Relaxed surfaces of TiMnRuAl (F-43m)

Miller indices refer to the conventional cell with roughly a = 6.0 Å. A slab's termination, or an adsorbate's site, needn't be the most stable one. Unless it was free, the lattice is the bulk crystal's, which may come from another functional.

A (110) slab (10 Al, 10 Mn, 10 Ru and 10 Ti atoms), relaxed in r2SCAN+rVV10:
40
Lattice="7.401 0 0 -2.4756 6.9884 0 0 0 23.2608" pbc="T T F"
Mn 6.106 0.881 7.235
Mn 1.168 4.375 7.235
Al 3.652 0.004 7.317
Al 6.115 3.498 7.317
Ti 1.347 1.655 7.447
Ti 3.81 5.149 7.447
Ru 3.77 2.536 7.523
Ru -1.168 6.03 7.523
Al 7.392 0.025 9.473
Mn 2.443 0.906 9.489
Ti 4.91 1.773 9.501
Ru -0.004 2.633 9.497
Al 2.453 3.519 9.473
Mn 4.906 4.4 9.489
Ti -0.028 5.267 9.501
Ru 2.459 6.127 9.497
Al 3.674 0.043 11.63
Mn 6.15 0.896 11.63
Ti 1.232 1.779 11.63
Ru 3.688 2.665 11.63
Al 6.137 3.537 11.63
Mn 1.212 4.39 11.63
Ti 3.694 5.273 11.63
Ru -1.251 6.159 11.63
Al 7.392 0.025 13.788
Mn 2.443 0.906 13.772
Ti 4.91 1.773 13.759
Ru -0.004 2.633 13.764
Al 2.453 3.519 13.788
Mn 4.906 4.4 13.772
Ti -0.028 5.267 13.759
Ru 2.459 6.127 13.764
Ru 3.77 2.536 15.738
Ru -1.168 6.03 15.738
Ti 1.347 1.655 15.814
Ti 3.81 5.149 15.814
Al 3.652 0.004 15.944
Al 6.115 3.498 15.944
Mn 6.106 0.881 16.026
Mn 1.168 4.375 16.026

A (111) slab (4 Al, 4 Mn, 4 Ru and 4 Ti atoms, net moment 3 μB), relaxed in r2SCAN+rVV10 with the first 6 atoms held:
16
Lattice="4.2804 0 0 -2.1402 3.707 0 0 0 27.789" pbc="T T F"
Al 0 2.471 11.728
Ru 0 0 12.609
Ti 2.14 1.236 13.463
Mn 0 2.471 14.326
Al 0 0 15.216
Ru 2.14 1.236 16.097
Mn 0 0 7.333
Al 2.14 1.236 8.297
Ru 0 2.471 9.098
Ti 0 0 9.946
Mn 2.14 1.236 10.861
Ti 0 2.471 16.948
Mn 0 0 17.903
Al 2.14 1.236 18.792
Ru 0 2.471 19.405
Ti 0 0 20.322

A (100) slab (8 Al, 8 Mn, 8 Ru and 8 Ti atoms), relaxed in r2SCAN+rVV10 with the first 16 atoms held:
32
Lattice="4.2804 0 0 0 8.5497 0 0 0 25.297" pbc="T T F"
Al 0 0.004 10.375
Ti 2.14 2.133 10.38
Al 0 4.279 10.375
Ti 2.14 6.408 10.38
Ru 0 2.151 11.882
Mn 2.14 4.267 11.898
Ru 0 6.426 11.882
Mn 2.14 8.541 11.898
Ti 0 0.002 13.405
Al 2.14 2.147 13.399
Ti 0 4.277 13.405
Al 2.14 6.422 13.399
Ru 2.14 0.02 14.907
Mn 0 2.135 14.922
Ru 2.14 4.294 14.907
Mn 0 6.41 14.922
Ti 0 0.007 7.568
Al 2.14 2.147 7.566
Ti 0 4.281 7.568
Al 2.14 6.422 7.566
Mn 0 2.143 8.845
Mn 0 6.418 8.845
Ru 2.14 0.012 8.911
Ru 2.14 4.287 8.911
Al 0 0.009 16.489
Ti 2.14 2.155 16.499
Al 0 4.284 16.489
Ti 2.14 6.429 16.499
Ru 0 2.143 17.813
Ru 0 6.418 17.813
Mn 2.14 0.008 18.238
Mn 2.14 4.283 18.238

A (331) slab (8 Al, 8 Mn, 8 Ru and 8 Ti atoms, net moment 1 μB), relaxed in r2SCAN+rVV10 with the first 12 atoms held:
32
Lattice="4.2804 0 0 2.1402 9.3187 0 0 0 25.4478" pbc="T T F"
Al 4.28 5.892 10.825
Mn 2.14 4.406 11.16
Ti 4.28 2.94 11.513
Ru 2.14 1.482 11.872
Al 4.28 0.003 12.213
Mn 4.28 7.837 12.548
Ti 2.14 6.371 12.9
Ru 4.28 4.913 13.259
Al 2.14 3.434 13.6
Mn 4.28 1.948 13.935
Ti 2.14 0.483 14.288
Ru 2.14 8.343 14.647
Ti 4.28 1.849 7.511
Ru 2.14 0.334 7.956
Al 2.14 8.27 7.97
Mn 4.28 6.805 8.282
Ti 2.14 5.272 8.773
Ru 4.28 3.875 9.211
Al 2.14 2.466 9.364
Mn 4.28 0.982 9.724
Ti 4.28 8.814 10.146
Ru 2.14 7.345 10.507
Al 4.28 6.898 15.01
Mn 2.14 5.434 15.319
Ti 4.28 3.901 15.66
Ru 2.14 2.441 16.042
Al 4.28 0.972 16.323
Mn 4.28 8.898 16.871
Ti 2.14 7.222 17.056
Ru 4.28 5.794 17.285
Al 2.14 4.488 17.738
Mn 4.28 2.958 18.088

A (221) slab (22 Al, 22 Mn, 22 Ru and 22 Ti atoms), relaxed in r2SCAN+rVV10 with the first 40 atoms held:
88
Lattice="8.5497 0 0 0.0224 12.8338 0 0 0 26.2999" pbc="T T F"
Ru 2.135 4.285 10.884
Ru 6.409 4.285 10.884
Mn 0.031 10.687 10.879
Mn 4.305 10.687 10.879
Al 4.282 5.706 11.387
Al 8.557 5.706 11.387
Ti 2.164 12.117 11.385
Ti 6.439 12.117 11.385
Ru 4.266 0.719 11.893
Ru 8.541 0.719 11.893
Mn 2.162 7.121 11.888
Mn 6.437 7.121 11.888
Al 2.139 2.14 12.396
Al 6.414 2.14 12.396
Ti 0.021 8.552 12.394
Ti 4.296 8.552 12.394
Mn 0.019 3.556 12.897
Mn 4.294 3.556 12.897
Ru 2.146 9.988 12.902
Ru 6.421 9.988 12.902
Ti 2.153 4.987 13.403
Ti 6.427 4.987 13.403
Al 4.293 11.409 13.405
Al 8.568 11.409 13.405
Ru 4.278 6.422 13.911
Ru 8.552 6.422 13.911
Mn 2.174 12.825 13.906
Mn 6.448 12.825 13.906
Ti 0.01 1.421 14.412
Ti 4.284 1.421 14.412
Al 2.15 7.843 14.414
Al 6.425 7.843 14.414
Ru 2.135 2.857 14.92
Ru 6.409 2.857 14.92
Mn 0.031 9.259 14.915
Mn 4.305 9.259 14.915
Al 0.007 4.278 15.422
Al 4.282 4.278 15.422
Ti 2.164 10.69 15.421
Ti 6.439 10.69 15.421
Ti 2.148 0.806 7.55
Ti 6.423 0.806 7.55
Ru 0.02 2.272 8.114
Ru 4.295 2.272 8.114
Al 2.152 3.607 8.295
Al 6.427 3.607 8.295
Ti 0.04 10.015 8.533
Ti 4.315 10.015 8.533
Mn 0.02 5.045 8.765
Mn 4.295 5.045 8.765
Ru 2.154 11.489 9.071
Ru 6.429 11.489 9.071
Al 4.265 0.01 9.297
Al 8.54 0.01 9.297
Ti 2.128 6.543 9.459
Ti 6.403 6.543 9.459
Mn 2.127 1.428 9.839
Mn 6.402 1.428 9.839
Ru 4.282 7.863 10.013
Ru 8.557 7.863 10.013
Al 2.153 9.253 10.305
Al 6.427 9.253 10.305
Ti 4.27 2.853 10.393
Ti 8.545 2.853 10.393
Mn 2.148 5.676 15.908
Mn 6.422 5.676 15.908
Ru 0.04 12.133 15.951
Ru 4.315 12.133 15.951
Al 2.164 0.725 16.352
Al 6.439 0.725 16.352
Ti 4.283 7.13 16.409
Ti 8.557 7.13 16.409
Ru 2.153 8.577 16.984
Ru 6.428 8.577 16.984
Mn 0.019 2.068 17.085
Mn 4.294 2.068 17.085
Al 0.022 9.969 17.339
Al 4.297 9.969 17.339
Ti 2.141 3.742 17.399
Ti 6.416 3.742 17.399
Ru 0.015 5.138 17.82
Ru 4.29 5.138 17.82
Mn 2.156 11.446 17.923
Mn 6.431 11.446 17.923
Al 2.145 6.337 18.439
Al 6.42 6.337 18.439
Mn 4.276 7.83 18.903
Mn 8.551 7.83 18.903

A (210) slab (16 Al, 16 Mn, 16 Ru and 16 Ti atoms), relaxed in r2SCAN+rVV10 with the first 24 atoms held:
64
Lattice="7.401 0 0 2.4756 11.051 0 0 0 24.8554" pbc="T T F"
Al 3.705 1.657 10.736
Ti 2.465 4.422 10.738
Al 8.643 7.182 10.736
Ti 7.403 9.947 10.738
Ru 1.247 2.207 11.41
Mn 7.392 4.976 11.417
Ru 6.186 7.733 11.41
Mn 4.929 10.501 11.417
Al 0.004 -0.001 12.089
Ti 6.165 2.764 12.092
Al 4.943 5.525 12.089
Ti 3.702 8.289 12.092
Ru 4.948 0.55 12.764
Mn 3.691 3.318 12.771
Ru 2.485 6.075 12.764
Mn 8.629 8.844 12.771
Ti 2.465 1.106 13.445
Al 1.242 3.867 13.443
Ti 7.403 6.631 13.445
Al 6.18 9.392 13.443
Mn 7.392 1.66 14.124
Ru 6.186 4.417 14.117
Mn 4.929 7.186 14.124
Ru 3.723 9.943 14.117
Mn 6.636 4.596 7.21
Mn 4.174 10.122 7.21
Ru 7.5 1.654 7.586
Ru 5.037 7.18 7.586
Al 3.81 5.001 8.001
Al 8.748 10.527 8.001
Ti 5.14 2.162 8.127
Ti 2.678 7.688 8.127
Mn 2.442 2.802 8.474
Mn 7.38 8.328 8.474
Ru 1.287 5.486 8.79
Ru 6.225 11.012 8.79
Ti 1.217 0.575 9.406
Al 7.42 3.328 9.442
Ti 6.155 6.1 9.406
Al 4.957 8.853 9.442
Mn 6.187 1.112 10.057
Ru 4.944 3.85 10.108
Mn 3.724 6.638 10.057
Ru 2.481 9.376 10.108
Al 4.963 2.194 14.806
Ti 3.703 5.003 14.791
Al 2.5 7.719 14.806
Ti 8.642 10.529 14.791
Ru 2.483 2.733 15.437
Ru 7.422 8.258 15.437
Mn 8.571 5.518 15.474
Mn 6.108 11.043 15.474
Al 1.183 0.537 16.12
Ti 7.417 3.132 16.062
Al 6.122 6.063 16.12
Ti 4.954 8.658 16.062
Ru 6.093 0.95 16.717
Ru 3.63 6.476 16.717
Mn 4.903 3.855 16.999
Mn 2.44 9.38 16.999
Ti 3.621 1.482 17.31
Ti 8.56 7.007 17.31
Al 2.4 4.387 17.361
Al 7.338 9.912 17.361
